Relaxed structures from a DFT study of F on O's site next to N on O's site in GeO2 (P42/mnm)

They can include metastable forms and reference structures, such as a clean host or a free molecule. Learned potentials proposed many of the starting structures, and made any amorphous part.

A periodic cell (FGe48NO94, charge +1, net moment 1 μB), relaxed in HSE06:
144
Lattice="0 8.8155 8.5845 8.8155 0 -8.5845 0 8.8155 -8.5845" pbc="T T T"
O 7.489 7.478 -14.314
Ge 8.75 8.88 -14.199
O 7.97 5.274 -12.883
Ge 6.612 6.611 -12.87
O 5.269 7.964 -12.874
O 7.938 9.693 -12.806
O 7.467 7.466 -11.439
Ge 4.406 8.816 -11.442
O 5.745 10.175 -11.432
O 7.456 11.885 -11.432
O 7.964 5.262 -10.018
Ge 6.611 6.61 -10.012
O 5.255 7.959 -10.01
O 3.542 9.661 -10.008
O 7.959 9.671 -9.997
Ge 6.606 11.025 -10.007
O 5.255 12.376 -10.008
O 7.97 14.089 -10.008
O 7.464 3.056 -8.596
O 5.759 5.748 -8.584
O 3.048 7.459 -8.566
O 7.462 7.462 -8.581
Ge 4.411 8.819 -8.582
Ge 8.813 8.818 -8.573
O 1.338 10.142 -8.577
O 5.753 10.17 -8.58
O 7.461 11.878 -8.58
Ge 8.812 13.22 -8.582
O 7.489 16.294 -8.577
N 7.975 0.84 -7.153
Ge 6.585 2.23 -7.153
O 5.268 3.547 -7.153
O 3.597 5.218 -7.153
O 7.962 5.254 -7.153
Ge 2.322 6.494 -7.153
Ge 6.616 6.607 -7.153
F 0.901 7.915 -7.153
O 5.255 7.956 -7.153
O 3.546 9.667 -7.153
O 7.959 9.672 -7.153
Ge 2.209 11.023 -7.153
Ge 6.609 11.022 -7.153
O 5.257 12.374 -7.153
O 7.963 14.085 -7.153
Ge 6.608 15.422 -7.153
O 5.759 1.351 -5.71
O 3.067 3.056 -5.723
O 7.464 3.056 -5.71
Ge 4.429 4.387 -5.703
O 5.759 5.748 -5.722
O 1.356 5.768 -5.741
O 3.048 7.459 -5.741
O 7.462 7.462 -5.726
Ge 4.411 8.819 -5.725
Ge 8.813 8.818 -5.734
O 1.338 10.142 -5.73
O 5.753 10.17 -5.727
O 3.047 11.866 -5.721
O 7.461 11.878 -5.727
Ge 4.406 13.225 -5.725
Ge 8.812 13.22 -5.725
O 5.764 14.584 -5.721
O 3.554 0.851 -4.289
Ge 2.206 2.204 -4.295
Ge 6.592 2.223 -4.273
O 0.857 3.56 -4.297
O 5.26 3.555 -4.276
O 3.555 5.261 -4.296
O 7.964 5.262 -4.289
Ge 2.203 6.612 -4.294
Ge 6.611 6.61 -4.295
O 0.841 7.975 -4.289
O 5.255 7.959 -4.297
O 3.542 9.661 -4.299
O 7.959 9.672 -4.31
Ge 2.204 11.019 -4.285
Ge 6.606 11.025 -4.3
O 0.852 12.362 -4.289
O 5.255 12.376 -4.299
O 3.55 14.08 -4.297
O 3.057 3.058 -2.862
Ge 0 4.409 -2.865
Ge 4.399 4.416 -2.85
O 1.349 5.764 -2.866
O 5.757 5.758 -2.862
O 3.052 7.467 -2.866
O 7.467 7.466 -2.868
Ge 4.406 8.816 -2.865
O 1.349 10.164 -2.855
O 5.745 10.175 -2.875
O 3.057 11.874 -2.861
O 7.456 11.885 -2.875
Ge 0 13.224 -2.857
Ge 4.399 13.232 -2.872
O 1.349 14.579 -2.857
O 5.757 14.573 -2.861
O 3.052 16.282 -2.857
Ge 0.002 8.814 -2.819
O 7.938 9.693 -1.501
Ge 2.205 2.203 -1.437
O 0.852 3.547 -1.433
O 3.55 5.265 -1.425
Ge 2.205 6.611 -1.429
Ge 6.612 6.611 -1.437
O 0.856 7.96 -1.416
O 5.268 7.964 -1.433
O 3.554 9.666 -1.433
Ge 2.205 11.02 -1.428
Ge 6.592 11.038 -1.449
O 0.856 12.376 -1.426
O 5.26 12.37 -1.446
O 3.555 14.076 -1.427
Ge 2.203 15.428 -1.428
O 0.841 16.79 -1.433
Ge 8.75 8.881 -0.108
O 3.047 3.051 -0.001
Ge 0.001 4.409 -0.003
Ge 4.406 4.41 0.003
O 1.352 5.754 0.002
O 5.764 5.769 -0.001
O 3.061 7.463 0.002
Ge 4.407 8.814 -0.003
O 1.353 10.168 0.003
O 5.759 10.166 -0.012
O 3.067 11.872 0
Ge 4.429 13.202 -0.02
O 1.356 14.583 0.019
O 0.843 3.536 1.431
O 3.555 5.26 1.431
Ge 2.203 6.612 1.431
O 0.854 7.962 1.431
O 5.279 7.972 1.431
O 3.562 9.669 1.431
Ge 2.209 11.015 1.431
O 0.86 12.376 1.431
Ge 0.001 4.409 2.865
O 1.352 5.754 2.861
O 3.061 7.463 2.861
Ge 4.407 8.814 2.865
O 1.353 10.168 2.859
Ge 2.205 6.611 4.291
O 0.856 7.96 4.278
Ge 0.002 8.814 5.681
O 1.35 10.164 5.717

A periodic cell (FGe48NO94), relaxed in HSE06:
144
Lattice="0 8.8155 8.5845 8.8155 0 -8.5845 0 8.8155 -8.5845" pbc="T T T"
O 7.483 7.439 -14.294
Ge 8.705 8.926 -14.254
O 7.968 5.259 -12.88
O 5.261 7.959 -12.871
O 7.929 9.702 -12.811
O 7.466 7.464 -11.443
Ge 4.409 8.814 -11.442
O 5.745 10.176 -11.431
O 7.455 11.887 -11.431
O 7.968 5.268 -10.022
Ge 6.614 6.611 -10.015
O 5.26 7.957 -10.01
O 3.557 9.663 -10.011
O 7.961 9.67 -10.006
Ge 6.606 11.025 -10.01
O 5.253 12.378 -10.012
O 7.968 14.074 -10.011
O 7.452 3.077 -8.612
Ge 8.809 4.402 -8.589
O 5.765 5.75 -8.585
O 3.056 7.457 -8.566
O 7.465 7.464 -8.582
Ge 4.412 8.819 -8.581
Ge 8.813 8.819 -8.579
O 1.377 10.148 -8.598
O 5.757 10.168 -8.581
O 7.464 11.874 -8.581
Ge 8.813 13.219 -8.581
O 7.483 16.254 -8.598
N 7.984 0.831 -7.153
Ge 6.676 2.14 -7.153
O 5.287 3.529 -7.153
O 3.598 5.217 -7.153
O 7.966 5.261 -7.153
Ge 2.317 6.499 -7.153
Ge 6.619 6.603 -7.153
F 0.923 7.893 -7.153
O 5.261 7.955 -7.153
O 3.556 9.669 -7.153
O 7.959 9.672 -7.153
Ge 2.192 11.019 -7.153
Ge 6.608 11.023 -7.153
O 5.261 12.37 -7.153
O 7.962 14.075 -7.153
Ge 6.612 15.439 -7.153
O 5.738 1.363 -5.695
O 3.066 3.051 -5.721
O 7.452 3.077 -5.695
Ge 4.444 4.372 -5.715
Ge 8.809 4.402 -5.718
O 5.764 5.75 -5.721
O 1.359 5.76 -5.741
O 3.056 7.457 -5.741
O 7.465 7.464 -5.724
Ge 4.412 8.818 -5.726
Ge 8.813 8.819 -5.728
O 1.377 10.148 -5.709
O 5.757 10.168 -5.726
O 3.056 11.878 -5.725
O 7.464 11.874 -5.726
Ge 4.406 13.226 -5.726
Ge 8.813 13.219 -5.726
O 5.753 14.575 -5.725
Ge 2.205 2.201 -4.292
Ge 6.587 2.228 -4.276
O 0.859 3.556 -4.297
O 5.257 3.559 -4.27
O 3.554 5.262 -4.303
O 7.968 5.268 -4.285
Ge 2.191 6.625 -4.302
Ge 6.614 6.611 -4.292
O 0.826 7.99 -4.32
O 5.26 7.957 -4.297
O 3.557 9.663 -4.296
O 7.961 9.67 -4.301
Ge 2.213 11.018 -4.292
Ge 6.606 11.025 -4.297
O 0.857 12.37 -4.286
O 5.253 12.378 -4.295
O 3.547 14.085 -4.293
Ge 6.613 15.419 -4.292
O 3.057 3.058 -2.861
Ge 0.001 4.407 -2.865
Ge 4.392 4.423 -2.856
O 1.345 5.769 -2.872
O 5.757 5.758 -2.861
O 3.046 7.471 -2.872
O 7.466 7.464 -2.864
Ge 4.409 8.814 -2.865
O 1.351 10.165 -2.858
O 5.744 10.176 -2.876
O 3.057 11.874 -2.862
O 7.455 11.887 -2.876
Ge 0.001 13.222 -2.857
Ge 4.392 13.239 -2.866
O 1.345 14.585 -2.851
O 5.757 14.574 -2.862
O 3.046 16.287 -2.851
Ge 0.004 8.812 -2.843
O 7.93 9.702 -1.496
O 5.257 12.374 -1.452
Ge 2.213 2.203 -1.431
O 0.857 3.554 -1.436
O 3.547 5.269 -1.43
Ge 2.202 6.614 -1.431
Ge 6.613 6.603 -1.431
O 0.854 7.961 -1.425
O 5.261 7.959 -1.436
O 3.547 9.663 -1.437
Ge 2.205 11.017 -1.43
Ge 6.587 11.044 -1.446
O 0.859 12.371 -1.425
O 3.554 14.077 -1.419
Ge 2.191 15.44 -1.421
O 0.826 16.805 -1.403
Ge 8.705 8.927 -0.053
O 3.056 3.062 0.003
Ge 4.405 4.41 0.003
O 1.349 5.758 -0.001
O 5.753 5.76 0.003
O 3.058 7.467 -0.001
Ge 4.413 8.822 -0.005
O 1.351 10.166 0.002
O 5.739 10.179 -0.028
O 3.066 11.867 -0.001
Ge 4.444 13.187 -0.007
O 1.359 14.575 0.019
O 0.845 3.547 1.431
O 3.552 5.264 1.431
Ge 2.204 6.612 1.431
O 0.852 7.964 1.431
O 5.269 7.971 1.431
O 3.555 9.665 1.431
Ge 2.212 11.012 1.431
O 0.861 12.37 1.431
O 1.349 5.758 2.863
O 3.058 7.467 2.863
Ge 4.413 8.822 2.867
O 1.351 10.166 2.86
Ge 2.202 6.614 4.293
O 0.854 7.961 4.287
O 3.547 9.663 4.3
Ge 0.004 8.812 5.705
O 1.351 10.165 5.721

A periodic cell (FGe48NO94, charge +1, net moment 1 μB), relaxed in DD-r2SCAN (24.9% exact exchange):
144
Lattice="0 8.7384 8.5328 8.7384 0 -8.5328 0 8.7384 -8.5328" pbc="T T T"
O 7.428 7.413 -14.228
Ge 8.676 8.801 -14.113
O 7.898 5.229 -12.805
Ge 6.555 6.552 -12.792
O 5.226 7.891 -12.796
O 7.867 9.61 -12.729
O 7.405 7.403 -11.37
Ge 4.368 8.738 -11.373
O 5.693 10.083 -11.363
O 7.394 11.783 -11.363
O 7.893 5.218 -9.957
Ge 6.554 6.552 -9.951
O 5.212 7.886 -9.949
O 3.509 9.579 -9.948
O 7.887 9.589 -9.936
Ge 6.549 10.928 -9.946
O 5.212 12.265 -9.947
O 7.898 13.968 -9.948
O 7.401 3.033 -8.544
O 5.706 5.696 -8.532
O 3.022 7.398 -8.514
O 7.4 7.399 -8.529
Ge 4.373 8.742 -8.53
Ge 8.737 8.74 -8.521
O 1.326 10.048 -8.525
O 5.7 10.078 -8.528
O 7.399 11.776 -8.528
Ge 8.735 13.104 -8.53
O 7.428 16.151 -8.525
N 7.905 0.834 -7.11
Ge 6.527 2.211 -7.11
O 5.224 3.515 -7.11
O 3.562 5.176 -7.11
O 7.89 5.21 -7.11
Ge 2.297 6.441 -7.11
Ge 6.558 6.549 -7.11
F 0.896 7.842 -7.11
O 5.212 7.883 -7.11
O 3.513 9.585 -7.11
O 7.887 9.59 -7.11
Ge 2.191 10.927 -7.11
Ge 6.551 10.925 -7.11
O 5.214 12.262 -7.11
O 7.891 13.963 -7.11
Ge 6.55 15.286 -7.11
O 5.706 1.338 -5.676
O 3.043 3.032 -5.688
O 7.401 3.033 -5.676
Ge 4.389 4.349 -5.669
O 1.34 5.716 -5.706
O 5.706 5.696 -5.688
O 3.022 7.398 -5.706
O 7.4 7.399 -5.691
Ge 4.373 8.742 -5.69
Ge 8.737 8.74 -5.699
O 1.326 10.048 -5.695
O 5.7 10.078 -5.692
O 3.023 11.765 -5.687
O 7.399 11.776 -5.692
Ge 4.368 13.109 -5.69
Ge 8.735 13.104 -5.69
O 5.711 14.453 -5.687
O 3.52 0.846 -4.263
Ge 2.186 2.185 -4.269
O 0.852 3.526 -4.271
O 5.216 3.522 -4.251
O 3.52 5.218 -4.27
O 7.893 5.218 -4.263
Ge 2.184 6.554 -4.267
Ge 6.554 6.552 -4.269
O 0.837 7.901 -4.262
O 5.212 7.886 -4.271
O 3.509 9.579 -4.272
O 7.887 9.589 -4.284
Ge 2.186 10.922 -4.259
Ge 6.549 10.928 -4.274
O 0.847 12.25 -4.264
O 5.212 12.265 -4.273
O 3.517 13.959 -4.271
Ge 6.535 2.203 -4.247
O 5.693 10.083 -2.857
O 7.394 11.783 -2.857
Ge 4.361 13.116 -2.854
O 3.033 3.034 -2.844
Ge 0 4.37 -2.847
Ge 4.361 4.377 -2.833
O 1.335 5.71 -2.848
O 5.705 5.705 -2.844
O 3.028 7.404 -2.848
O 7.405 7.403 -2.85
Ge 0.002 8.736 -2.801
Ge 4.368 8.738 -2.847
O 1.335 10.072 -2.837
O 3.033 11.772 -2.843
Ge 0 13.108 -2.84
O 1.335 14.448 -2.84
O 5.705 14.443 -2.843
O 3.028 16.142 -2.84
O 7.867 9.609 -1.491
Ge 2.186 2.183 -1.428
O 0.847 3.512 -1.424
O 3.517 5.221 -1.417
Ge 2.186 6.552 -1.419
Ge 6.555 6.552 -1.428
O 0.851 7.887 -1.407
O 5.226 7.891 -1.424
O 3.52 9.584 -1.424
Ge 2.186 10.923 -1.419
Ge 6.535 10.941 -1.44
O 0.852 12.265 -1.417
O 5.216 12.26 -1.436
O 3.52 13.956 -1.417
Ge 2.184 15.293 -1.42
O 0.837 16.64 -1.425
Ge 8.676 8.801 -0.107
O 3.023 3.027 -0.001
Ge 0.001 4.37 -0.003
Ge 4.368 4.37 0.003
O 1.338 5.7 0.002
O 5.711 5.715 -0.001
O 3.038 7.4 0.002
Ge 4.368 8.737 -0.003
O 1.339 10.076 0.003
O 5.706 10.076 -0.012
O 3.043 11.77 0
Ge 4.389 13.088 -0.019
O 1.34 14.455 0.019
O 0.838 3.501 1.423
O 3.522 5.216 1.423
Ge 2.185 6.553 1.423
O 0.849 7.889 1.423
O 5.237 7.9 1.423
O 3.528 9.587 1.423
Ge 2.189 10.919 1.423
O 0.855 12.265 1.423
Ge 0.001 4.37 2.848
O 1.338 5.7 2.843
O 3.038 7.4 2.843
Ge 4.368 8.737 2.848
O 1.339 10.076 2.842
Ge 2.186 6.552 4.265
O 0.851 7.887 4.252
Ge 0.002 8.736 5.647
O 1.335 10.072 5.683

A periodic cell (FGe48NO94), relaxed in DD-r2SCAN (24.9% exact exchange):
144
Lattice="0 8.7384 8.5328 8.7384 0 -8.5328 0 8.7384 -8.5328" pbc="T T T"
O 7.423 7.375 -14.207
Ge 8.629 8.848 -14.169
O 7.896 5.215 -12.802
O 5.219 7.886 -12.793
O 7.858 9.618 -12.734
O 7.403 7.402 -11.374
Ge 4.371 8.737 -11.373
O 5.692 10.084 -11.362
O 7.393 11.785 -11.362
O 7.896 5.225 -9.961
Ge 6.556 6.553 -9.954
O 3.523 9.581 -9.951
O 5.21 12.266 -9.951
O 7.896 13.953 -9.951
O 5.216 7.884 -9.949
O 7.889 9.588 -9.945
Ge 6.549 10.928 -9.95
O 7.388 3.055 -8.561
Ge 8.732 4.364 -8.537
O 5.711 5.696 -8.533
O 3.03 7.396 -8.513
O 7.402 7.402 -8.531
Ge 4.373 8.741 -8.529
Ge 8.736 8.741 -8.527
O 1.364 10.054 -8.546
O 5.705 10.076 -8.529
O 7.401 11.772 -8.529
Ge 8.735 13.103 -8.529
O 7.423 16.113 -8.546
N 7.91 0.828 -7.11
Ge 6.612 2.126 -7.11
O 5.243 3.495 -7.11
O 3.564 5.174 -7.11
O 7.894 5.218 -7.11
Ge 2.293 6.445 -7.11
Ge 6.561 6.546 -7.11
F 0.917 7.822 -7.111
O 5.217 7.882 -7.11
O 3.523 9.587 -7.11
O 7.887 9.59 -7.11
Ge 2.173 10.921 -7.11
Ge 6.551 10.926 -7.11
O 5.217 12.259 -7.11
O 7.889 13.953 -7.11
Ge 6.555 15.303 -7.11
O 5.683 1.35 -5.659
O 3.042 3.027 -5.687
O 7.388 3.055 -5.659
Ge 4.404 4.335 -5.68
Ge 8.732 4.364 -5.683
O 1.343 5.708 -5.707
O 5.711 5.696 -5.687
O 3.03 7.396 -5.707
O 7.402 7.402 -5.689
Ge 4.373 8.741 -5.691
Ge 8.736 8.741 -5.693
O 1.364 10.054 -5.674
O 5.705 10.076 -5.691
O 3.032 11.776 -5.69
O 7.401 11.772 -5.691
Ge 4.367 13.11 -5.691
Ge 8.735 13.103 -5.691
O 5.701 14.445 -5.69
Ge 2.185 2.182 -4.266
Ge 6.53 2.209 -4.25
O 0.854 3.522 -4.271
O 3.519 5.219 -4.277
O 7.896 5.225 -4.259
Ge 2.171 6.567 -4.275
Ge 6.556 6.553 -4.266
O 0.823 7.916 -4.293
O 5.216 7.884 -4.271
O 3.523 9.581 -4.269
O 7.889 9.588 -4.275
Ge 2.193 10.921 -4.265
Ge 6.549 10.928 -4.271
O 0.852 12.258 -4.26
O 5.21 12.266 -4.269
O 3.513 13.963 -4.267
Ge 6.556 15.284 -4.265
O 5.212 3.526 -4.244
O 1.33 5.716 -2.853
O 3.023 7.408 -2.853
O 5.692 10.084 -2.858
O 7.393 11.785 -2.858
O 3.033 3.034 -2.843
Ge 0.001 4.368 -2.847
Ge 4.354 4.385 -2.838
O 5.704 5.705 -2.843
O 7.403 7.402 -2.846
Ge 0.003 8.735 -2.826
Ge 4.371 8.737 -2.847
O 1.337 10.073 -2.841
O 3.033 11.773 -2.844
Ge 0.001 13.106 -2.84
Ge 4.354 13.123 -2.849
O 5.704 14.444 -2.844
O 1.331 14.454 -2.834
O 3.023 16.146 -2.834
O 7.858 9.618 -1.486
Ge 2.193 2.183 -1.422
O 0.852 3.52 -1.427
O 3.513 5.225 -1.421
Ge 6.556 6.545 -1.422
Ge 2.183 6.556 -1.422
O 0.849 7.889 -1.416
O 5.219 7.886 -1.427
O 3.513 9.581 -1.428
Ge 2.185 10.92 -1.422
Ge 6.53 10.947 -1.437
O 0.854 12.261 -1.416
O 5.212 12.264 -1.443
O 3.519 13.958 -1.41
Ge 2.171 15.306 -1.413
O 0.823 16.654 -1.395
Ge 8.629 8.848 -0.051
O 3.032 3.037 0.003
Ge 4.367 4.371 0.004
O 1.334 5.704 0
O 5.701 5.707 0.003
O 3.034 7.404 0
Ge 4.374 8.745 -0.004
O 1.336 10.075 0.002
O 5.683 10.088 -0.028
O 3.042 11.765 -0.001
Ge 4.404 13.073 -0.007
O 1.343 14.447 0.019
O 0.839 3.512 1.423
O 3.518 5.22 1.423
Ge 2.184 6.554 1.423
O 0.847 7.891 1.423
O 5.226 7.899 1.423
O 3.52 9.583 1.423
Ge 2.192 10.916 1.423
O 0.856 12.259 1.423
O 1.334 5.704 2.846
O 3.034 7.404 2.846
Ge 4.374 8.745 2.85
O 1.336 10.075 2.843
Ge 2.183 6.556 4.267
O 0.849 7.889 4.262
O 3.513 9.581 4.274
Ge 0.003 8.735 5.672
O 1.337 10.073 5.686

A periodic cell (FGe48NO94, charge +1, net moment 1 μB), relaxed in r2SCAN:
144
Lattice="0 8.8232 8.6103 8.8232 0 -8.6103 0 8.8232 -8.6103" pbc="T T T"
O 7.498 7.483 -14.358
Ge 8.757 8.889 -14.245
O 7.976 5.279 -12.922
Ge 6.618 6.616 -12.908
O 5.275 7.969 -12.912
O 7.944 9.702 -12.845
O 7.475 7.473 -11.473
Ge 4.41 8.823 -11.476
O 5.75 10.182 -11.466
O 7.464 11.897 -11.466
O 7.971 5.267 -10.047
Ge 6.617 6.615 -10.042
O 5.261 7.964 -10.04
O 3.544 9.67 -10.038
O 7.966 9.681 -10.027
Ge 6.612 11.034 -10.037
O 5.261 12.385 -10.038
O 7.976 14.102 -10.038
O 7.473 3.059 -8.622
O 5.763 5.752 -8.61
O 3.051 7.469 -8.591
O 7.471 7.469 -8.607
Ge 4.415 8.827 -8.607
Ge 8.821 8.825 -8.599
O 1.34 10.149 -8.602
O 5.757 10.177 -8.606
O 7.469 11.889 -8.606
Ge 8.82 13.231 -8.607
O 7.498 16.306 -8.602
N 7.981 0.842 -7.175
Ge 6.595 2.229 -7.175
O 5.275 3.548 -7.175
O 3.599 5.224 -7.175
O 7.968 5.259 -7.175
Ge 2.321 6.502 -7.175
Ge 6.622 6.612 -7.175
F 0.903 7.92 -7.175
O 5.261 7.961 -7.175
O 3.549 9.678 -7.175
O 7.965 9.681 -7.175
Ge 2.212 11.033 -7.175
Ge 6.615 11.031 -7.175
O 5.264 12.383 -7.175
O 7.969 14.097 -7.175
Ge 6.613 15.435 -7.175
O 1.355 5.772 -5.758
O 3.051 7.468 -5.758
Ge 8.821 8.825 -5.751
O 5.764 1.35 -5.727
O 3.071 3.06 -5.739
O 7.473 3.059 -5.727
Ge 4.433 4.39 -5.72
O 5.763 5.752 -5.739
O 7.471 7.469 -5.742
Ge 4.415 8.827 -5.742
O 1.34 10.149 -5.747
O 5.757 10.177 -5.744
O 3.051 11.878 -5.738
O 7.469 11.889 -5.744
Ge 4.41 13.236 -5.742
Ge 8.82 13.231 -5.742
O 5.768 14.595 -5.738
O 3.556 0.852 -4.302
Ge 2.208 2.206 -4.308
Ge 6.599 2.224 -4.286
O 0.859 3.562 -4.309
O 5.266 3.557 -4.289
O 3.556 5.267 -4.309
O 7.971 5.267 -4.302
Ge 2.205 6.618 -4.307
Ge 6.617 6.615 -4.308
O 0.842 7.981 -4.303
O 5.261 7.964 -4.309
O 3.544 9.67 -4.312
O 7.966 9.681 -4.322
Ge 2.207 11.028 -4.298
Ge 6.612 11.034 -4.312
O 0.854 12.371 -4.302
O 5.261 12.385 -4.312
O 3.553 14.094 -4.309
O 3.062 3.062 -2.87
Ge 0 4.413 -2.873
Ge 4.403 4.42 -2.859
O 1.349 5.767 -2.874
O 5.762 5.761 -2.87
O 3.056 7.474 -2.874
O 7.475 7.473 -2.876
Ge 4.41 8.823 -2.873
O 1.35 10.172 -2.863
O 5.75 10.182 -2.884
O 3.062 11.885 -2.869
O 7.464 11.897 -2.884
Ge 0 13.236 -2.866
Ge 4.403 13.243 -2.88
O 1.349 14.591 -2.865
O 5.762 14.585 -2.869
O 3.056 16.298 -2.865
Ge 0.002 8.821 -2.828
O 7.944 9.702 -1.504
Ge 6.599 11.047 -1.453
Ge 2.207 2.205 -1.441
O 0.854 3.548 -1.437
O 3.553 5.27 -1.43
Ge 2.207 6.616 -1.433
Ge 6.618 6.616 -1.441
O 0.858 7.965 -1.42
O 5.275 7.969 -1.437
O 3.556 9.676 -1.437
Ge 2.208 11.029 -1.431
O 0.859 12.385 -1.429
O 5.266 12.38 -1.45
O 3.556 14.09 -1.43
Ge 2.205 15.442 -1.432
O 0.842 16.804 -1.436
Ge 8.757 8.889 -0.104
O 3.051 3.055 -0.001
Ge 0.002 4.412 -0.003
Ge 4.41 4.413 0.003
O 1.353 5.758 0.002
O 5.768 5.772 -0.001
O 3.065 7.47 0.002
Ge 4.411 8.821 -0.003
O 1.354 10.176 0.003
O 5.764 10.174 -0.012
O 3.071 11.883 0.001
Ge 4.433 13.213 -0.019
O 1.354 14.596 0.019
O 0.846 3.538 1.436
O 3.557 5.266 1.436
Ge 2.206 6.617 1.436
O 0.856 7.967 1.436
O 5.285 7.977 1.436
O 3.564 9.678 1.436
Ge 2.211 11.025 1.436
O 0.862 12.385 1.436
Ge 0.002 4.412 2.874
O 1.353 5.758 2.869
O 3.065 7.47 2.869
Ge 4.411 8.821 2.874
O 1.354 10.176 2.868
Ge 2.207 6.616 4.304
O 0.858 7.965 4.291
Ge 0.002 8.821 5.699
O 1.35 10.172 5.734

A periodic cell (FGe48NO94), relaxed in r2SCAN:
144
Lattice="0 8.8232 8.6103 8.8232 0 -8.6103 0 8.8232 -8.6103" pbc="T T T"
O 7.493 7.445 -14.337
Ge 8.712 8.934 -14.299
O 7.974 5.264 -12.918
O 5.268 7.964 -12.909
O 7.936 9.711 -12.851
O 7.474 7.472 -11.477
Ge 4.413 8.822 -11.476
O 5.748 10.183 -11.465
O 7.463 11.898 -11.465
O 7.974 5.274 -10.052
Ge 6.62 6.616 -10.045
O 5.265 7.962 -10.04
O 3.559 9.672 -10.041
O 7.967 9.68 -10.036
Ge 6.612 11.034 -10.04
O 5.259 12.387 -10.042
O 7.974 14.087 -10.041
O 7.459 3.082 -8.638
Ge 8.816 4.406 -8.615
O 5.768 5.753 -8.611
O 3.058 7.466 -8.591
O 7.472 7.472 -8.608
Ge 4.416 8.826 -8.606
Ge 8.82 8.826 -8.605
O 1.378 10.154 -8.623
O 5.762 10.175 -8.607
O 7.471 11.885 -8.607
Ge 8.82 13.23 -8.606
O 7.493 16.268 -8.623
N 7.988 0.835 -7.175
Ge 6.679 2.144 -7.175
O 5.293 3.531 -7.175
O 3.6 5.223 -7.175
O 7.972 5.267 -7.175
Ge 2.317 6.506 -7.175
Ge 6.625 6.609 -7.175
F 0.922 7.901 -7.175
O 5.267 7.96 -7.175
O 3.559 9.68 -7.175
O 7.965 9.681 -7.175
Ge 2.195 11.028 -7.175
Ge 6.614 11.032 -7.175
O 5.267 12.38 -7.175
O 7.967 14.087 -7.175
Ge 6.618 15.452 -7.175
O 1.357 5.765 -5.759
O 3.058 7.466 -5.759
O 5.741 1.364 -5.711
O 3.07 3.055 -5.738
O 7.459 3.082 -5.711
Ge 4.447 4.376 -5.732
Ge 8.816 4.406 -5.735
O 5.768 5.753 -5.738
O 7.472 7.472 -5.741
Ge 4.416 8.826 -5.743
Ge 8.82 8.826 -5.744
O 1.378 10.154 -5.727
O 5.762 10.175 -5.742
O 3.06 11.889 -5.742
O 7.471 11.885 -5.742
Ge 4.409 13.237 -5.742
Ge 8.82 13.23 -5.743
O 5.757 14.587 -5.742
Ge 2.207 2.203 -4.304
Ge 6.593 2.23 -4.289
O 0.861 3.558 -4.31
O 5.262 3.561 -4.282
O 3.555 5.268 -4.316
O 7.974 5.274 -4.297
Ge 2.192 6.631 -4.314
Ge 6.62 6.616 -4.304
O 0.829 7.994 -4.332
O 5.265 7.962 -4.31
O 3.559 9.672 -4.308
O 7.967 9.68 -4.313
Ge 2.214 11.027 -4.304
Ge 6.612 11.034 -4.309
O 0.859 12.379 -4.299
O 5.259 12.387 -4.308
O 3.548 14.098 -4.305
Ge 6.619 15.432 -4.304
O 3.061 3.062 -2.869
Ge 0.001 4.41 -2.873
Ge 4.396 4.427 -2.864
O 1.345 5.773 -2.88
O 5.761 5.762 -2.869
O 3.05 7.478 -2.88
O 7.474 7.472 -2.872
Ge 0.003 8.82 -2.852
Ge 4.413 8.822 -2.873
O 1.351 10.173 -2.867
O 5.748 10.183 -2.884
O 3.061 11.885 -2.87
O 7.463 11.898 -2.884
Ge 0.001 13.233 -2.866
Ge 4.396 13.251 -2.875
O 1.345 14.596 -2.859
O 5.761 14.585 -2.87
O 3.05 16.302 -2.859
O 7.936 9.711 -1.498
Ge 6.593 11.053 -1.45
O 5.262 12.384 -1.457
Ge 2.214 2.204 -1.435
O 0.859 3.555 -1.44
O 3.549 5.275 -1.434
Ge 2.204 6.619 -1.435
Ge 6.619 6.609 -1.435
O 0.856 7.967 -1.429
O 5.268 7.964 -1.44
O 3.549 9.672 -1.441
Ge 2.207 11.026 -1.435
O 0.861 12.381 -1.429
O 3.555 14.091 -1.423
Ge 2.192 15.454 -1.425
O 0.829 16.818 -1.407
O 3.06 3.066 0.003
Ge 4.409 4.414 0.004
O 1.349 5.761 0
O 5.757 5.763 0.003
O 3.062 7.474 0
Ge 4.417 8.83 -0.004
Ge 8.712 8.934 -0.05
O 1.351 10.174 0.002
O 5.741 10.188 -0.028
O 3.07 11.878 -0.001
Ge 4.447 13.199 -0.007
O 1.357 14.588 0.02
O 0.846 3.548 1.436
O 3.554 5.269 1.436
Ge 2.205 6.618 1.436
O 0.854 7.969 1.436
O 5.275 7.977 1.436
O 3.557 9.675 1.436
Ge 2.214 11.022 1.436
O 0.863 12.379 1.436
O 1.349 5.761 2.872
O 3.062 7.474 2.872
Ge 4.417 8.83 2.876
O 1.351 10.174 2.869
Ge 2.204 6.619 4.306
O 0.856 7.967 4.3
O 3.549 9.672 4.313
Ge 0.003 8.82 5.724
O 1.351 10.173 5.738
